Relaxed structures: P63/mmc Zr2InN(0001) on Cmcm TiSi2(001)

13 cells of Zr2InN(0001) on 5 of TiSi2(001), with [4-510] along [310]; the film is strained by +1.8% and −3.9% in the plane and +0.8% along its normal. The learned potential PET-MAD placed the film on the substrate, for up to three pairs of terminations. DFT then relaxed up to 6 Å on each side of the interface, with the rest of the substrate held and the rest of the film rigid, and the same atoms of each slab alone.

The interface (26 In, 26 N, 70 Si, 35 Ti and 52 Zr atoms), relaxed in r2SCAN+rVV10:
209
Lattice="5.2836 6.7505 0 -12.3284 6.7505 0 0 0 40.32" pbc="T T F"
Si -10.567 7.344 7.398
Si -7.045 7.344 7.398
Si -3.522 7.344 7.398
Si 0 7.344 7.398
Si 3.523 7.344 7.398
Si -3.523 3.375 7.549
Si -0.001 3.375 7.549
Si -8.807 10.126 7.549
Si -5.284 10.126 7.549
Si -1.762 10.126 7.549
Ti -8.804 5.375 7.599
Ti -5.282 5.375 7.599
Ti -1.759 5.375 7.599
Ti 1.763 5.375 7.599
Ti -7.043 12.126 7.599
Ti 0.001 1.374 9.282
Si -5.28 3.388 9.257
Si -1.758 3.388 9.257
Si 1.765 3.388 9.257
Si -10.566 5.963 9.316
Si -7.044 5.963 9.316
Si -3.522 5.963 9.316
Si 0.001 5.963 9.316
Si 3.523 5.963 9.316
Ti -8.805 8.125 9.282
Ti -5.283 8.125 9.282
Ti -1.76 8.125 9.282
Ti 1.762 8.125 9.282
Si -7.041 10.138 9.257
Si -3.519 10.138 9.257
Si -3.523 3.367 11.072
Si 0 3.367 11.072
Ti -8.806 5.349 11.098
Ti -5.283 5.349 11.098
Ti -1.761 5.349 11.098
Ti 1.762 5.349 11.098
Si -10.568 7.563 11.069
Si -7.045 7.563 11.069
Si -3.523 7.563 11.069
Si -0.001 7.563 11.069
Si 3.522 7.563 11.069
Si -8.806 10.118 11.072
Si -5.284 10.118 11.072
Si -1.762 10.118 11.072
Ti -7.044 12.1 11.098
Ti 0 1.392 12.83
Si -5.284 3.379 12.83
Si -1.761 3.379 12.83
Si 1.761 3.379 12.83
Si -10.567 5.962 12.83
Si -7.045 5.962 12.83
Si -3.522 5.962 12.83
Si 0 5.962 12.83
Si 3.522 5.962 12.83
Ti -8.806 8.143 12.83
Ti -5.284 8.143 12.83
Ti -1.761 8.143 12.83
Ti 1.761 8.143 12.83
Si -7.045 10.13 12.83
Si -3.522 10.13 12.83
Si -3.519 3.378 14.627
Si -0.007 3.377 14.631
Ti -8.81 5.348 14.589
Ti -5.277 5.365 14.598
Ti -1.753 5.381 14.606
Ti 1.759 5.373 14.602
Si -10.568 7.562 14.591
Si -7.048 7.577 14.595
Si -3.516 7.58 14.612
Si 0.005 7.559 14.627
Si 3.518 7.562 14.602
Si -8.812 10.118 14.634
Si -5.289 10.11 14.638
Si -1.752 10.106 14.641
Ti -7.055 12.108 14.591
Si -10.577 5.977 16.335
Si -7.056 5.989 16.321
Ti 0.002 1.375 16.365
Si 1.767 3.36 16.443
Si -3.507 6.036 16.376
Si 0.033 6.015 16.41
Si 3.523 6.019 16.372
Ti -8.829 8.113 16.391
Ti -5.321 8.133 16.409
Ti 1.783 8.147 16.419
Si -3.525 10.094 16.44
Si -5.266 3.375 16.462
Si -1.762 3.394 16.46
Ti -1.752 8.138 16.457
Si -7.06 10.107 16.451
Ti -8.795 5.369 17.983
Ti -5.305 5.458 17.994
Ti -7.047 12.14 18.027
Ti 1.813 5.339 18.07
Ti -1.734 5.433 18.06
Si -0.035 3.332 18.192
Si -10.561 7.421 18.219
Si -8.863 10.044 18.246
Si -5.266 10.129 18.216
Si -1.685 10.22 18.246
Si -3.519 3.566 18.275
Si -7.122 7.346 18.262
Si -3.612 7.428 18.319
Si 3.594 7.547 18.275
Si 0.125 7.426 18.378
Zr -8.949 7.893 20.334
Zr 0.183 0.637 20.411
Zr -6.994 5.285 20.439
Zr -5.778 8.335 20.354
Zr -2.762 8.925 20.445
Zr -1.806 3.175 20.497
Zr 1.335 3.701 20.534
Zr -3.791 5.721 20.491
Zr 2.36 6.819 20.521
Zr 0.313 9.451 20.471
Zr -4.867 11.553 20.497
Zr -0.683 6.294 20.63
Zr -7.921 10.996 20.567
N -3.238 1.976 21.743
N -10.405 6.685 21.725
N -7.265 7.174 21.741
N -3.108 10.797 21.738
N -0.104 2.473 21.787
N -5.263 4.58 21.78
N 4.085 6.15 21.783
N -4.156 7.667 21.771
N -1.072 8.214 21.759
N -9.315 9.726 21.81
N -6.202 10.246 21.759
N -2.12 5.069 21.86
N 1.003 5.575 21.864
Zr -1.518 1.279 23.029
Zr -3.548 3.854 23.022
Zr -8.689 5.949 22.986
Zr -5.565 6.463 22.985
Zr -2.457 7.002 23.034
Zr -10.715 8.523 23.002
Zr -7.588 9.039 22.982
Zr -4.49 9.581 23.005
Zr -1.386 10.106 23.012
Zr -6.517 12.191 23.028
Zr -0.424 4.367 23.06
Zr 2.701 4.912 23.061
Zr 0.655 7.527 23.052
In 0.22 0.526 25.502
In -1.813 3.122 25.502
In 1.303 3.641 25.502
In -6.961 5.199 25.502
In -3.845 5.718 25.502
In -0.729 6.238 25.502
In 2.387 6.757 25.502
In -8.993 7.795 25.502
In -5.877 8.315 25.502
In -2.761 8.834 25.502
In 0.355 9.353 25.502
In -7.909 10.911 25.502
In -4.793 11.43 25.502
Zr -1.507 1.264 27.985
Zr -3.539 3.86 27.985
Zr -0.423 4.379 27.985
Zr 2.693 4.899 27.985
Zr -8.687 5.937 27.985
Zr -5.571 6.456 27.985
Zr -2.455 6.976 27.985
Zr 0.661 7.495 27.985
Zr -10.719 8.533 27.985
Zr -7.603 9.053 27.985
Zr -4.487 9.572 27.985
Zr -1.371 10.091 27.985
Zr -6.519 12.168 27.985
N -3.223 1.953 29.267
N -0.107 2.472 29.267
N -5.255 4.55 29.267
N -2.139 5.069 29.267
N 0.977 5.588 29.267
N 4.093 6.107 29.267
N -10.403 6.627 29.267
N -7.287 7.146 29.267
N -4.171 7.665 29.267
N -1.055 8.184 29.267
N -9.319 9.742 29.267
N -6.203 10.261 29.267
N -3.087 10.781 29.267
Zr 0.207 0.572 30.505
Zr -1.825 3.168 30.505
Zr 1.291 3.688 30.505
Zr -6.973 5.245 30.505
Zr -3.857 5.765 30.505
Zr -0.741 6.284 30.505
Zr 2.375 6.803 30.505
Zr -9.005 7.842 30.505
Zr -5.889 8.361 30.505
Zr -2.773 8.88 30.505
Zr 0.343 9.4 30.505
Zr -7.921 10.957 30.505
Zr -4.806 11.477 30.505
In -1.514 1.275 33.021
In -3.547 3.872 33.021
In -0.431 4.391 33.021
In 2.686 4.91 33.021
In -8.695 5.949 33.021
In -5.579 6.468 33.021
In -2.463 6.987 33.021
In 0.653 7.507 33.021
In -10.727 8.545 33.021
In -7.611 9.065 33.021
In -4.495 9.584 33.021
In -1.379 10.103 33.021
In -6.527 12.18 33.021

The strained slab of P63/mmc Zr2InN(0001) alone (26 In, 26 N and 52 Zr atoms), relaxed in r2SCAN+rVV10:
104
Lattice="5.2836 6.7505 0 -12.3284 6.7505 0 0 0 25.6" pbc="T T F"
Zr 0.209 0.55 6.561
Zr -1.823 3.147 6.561
Zr 1.293 3.666 6.561
Zr -6.971 5.224 6.561
Zr -3.856 5.743 6.561
Zr -0.74 6.262 6.561
Zr 2.376 6.782 6.561
Zr -9.004 7.82 6.561
Zr -5.888 8.339 6.561
Zr -2.772 8.859 6.561
Zr 0.344 9.378 6.561
Zr -7.92 10.936 6.561
Zr -4.804 11.455 6.561
N -3.228 1.961 7.821
N -0.112 2.481 7.821
N -5.26 4.558 7.821
N -2.144 5.077 7.821
N 0.972 5.596 7.821
N 4.088 6.115 7.821
N -10.408 6.635 7.821
N -7.292 7.154 7.821
N -4.176 7.673 7.821
N -1.06 8.192 7.821
N -9.324 9.75 7.821
N -6.208 10.27 7.821
N -3.092 10.789 7.821
Zr -1.511 1.27 9.053
Zr -3.543 3.866 9.053
Zr -0.427 4.386 9.053
Zr 2.689 4.905 9.053
Zr -8.691 5.943 9.053
Zr -5.575 6.463 9.053
Zr -2.459 6.982 9.053
Zr 0.657 7.501 9.053
Zr -10.723 8.54 9.053
Zr -7.607 9.059 9.053
Zr -4.492 9.578 9.053
Zr -1.376 10.098 9.053
Zr -6.524 12.175 9.053
In 0.214 0.533 11.54
In -1.818 3.129 11.54
In 1.298 3.649 11.54
In -6.966 5.206 11.54
In -3.85 5.726 11.54
In -0.734 6.245 11.54
In 2.382 6.764 11.54
In -8.998 7.803 11.54
In -5.882 8.322 11.54
In -2.766 8.841 11.54
In 0.35 9.361 11.54
In -7.914 10.918 11.54
In -4.798 11.438 11.54
Zr -1.512 1.271 14.023
Zr -3.544 3.867 14.023
Zr -0.428 4.386 14.023
Zr 2.688 4.906 14.023
Zr -8.692 5.944 14.023
Zr -5.576 6.463 14.023
Zr -2.46 6.983 14.023
Zr 0.656 7.502 14.023
Zr -10.724 8.541 14.023
Zr -7.609 9.06 14.023
Zr -4.492 9.579 14.023
Zr -1.377 10.098 14.023
Zr -6.525 12.175 14.023
N -3.228 1.96 15.305
N -0.112 2.48 15.305
N -5.26 4.557 15.305
N -2.144 5.076 15.305
N 0.972 5.595 15.305
N 4.088 6.114 15.305
N -10.408 6.634 15.305
N -7.292 7.153 15.305
N -4.176 7.672 15.305
N -1.06 8.192 15.305
N -9.324 9.749 15.305
N -6.208 10.269 15.305
N -3.092 10.788 15.305
Zr 0.202 0.579 16.543
Zr -1.83 3.175 16.543
Zr 1.286 3.695 16.543
Zr -6.978 5.253 16.543
Zr -3.862 5.772 16.543
Zr -0.746 6.291 16.543
Zr 2.37 6.81 16.543
Zr -9.011 7.849 16.543
Zr -5.895 8.368 16.543
Zr -2.779 8.887 16.543
Zr 0.337 9.407 16.543
Zr -7.927 10.965 16.543
Zr -4.811 11.484 16.543
In -1.52 1.283 19.058
In -3.552 3.879 19.058
In -0.436 4.398 19.058
In 2.68 4.918 19.058
In -8.7 5.956 19.058
In -5.584 6.475 19.058
In -2.468 6.995 19.058
In 0.648 7.514 19.058
In -10.732 8.552 19.058
In -7.616 9.072 19.058
In -4.5 9.591 19.058
In -1.384 10.11 19.058
In -6.532 12.187 19.058
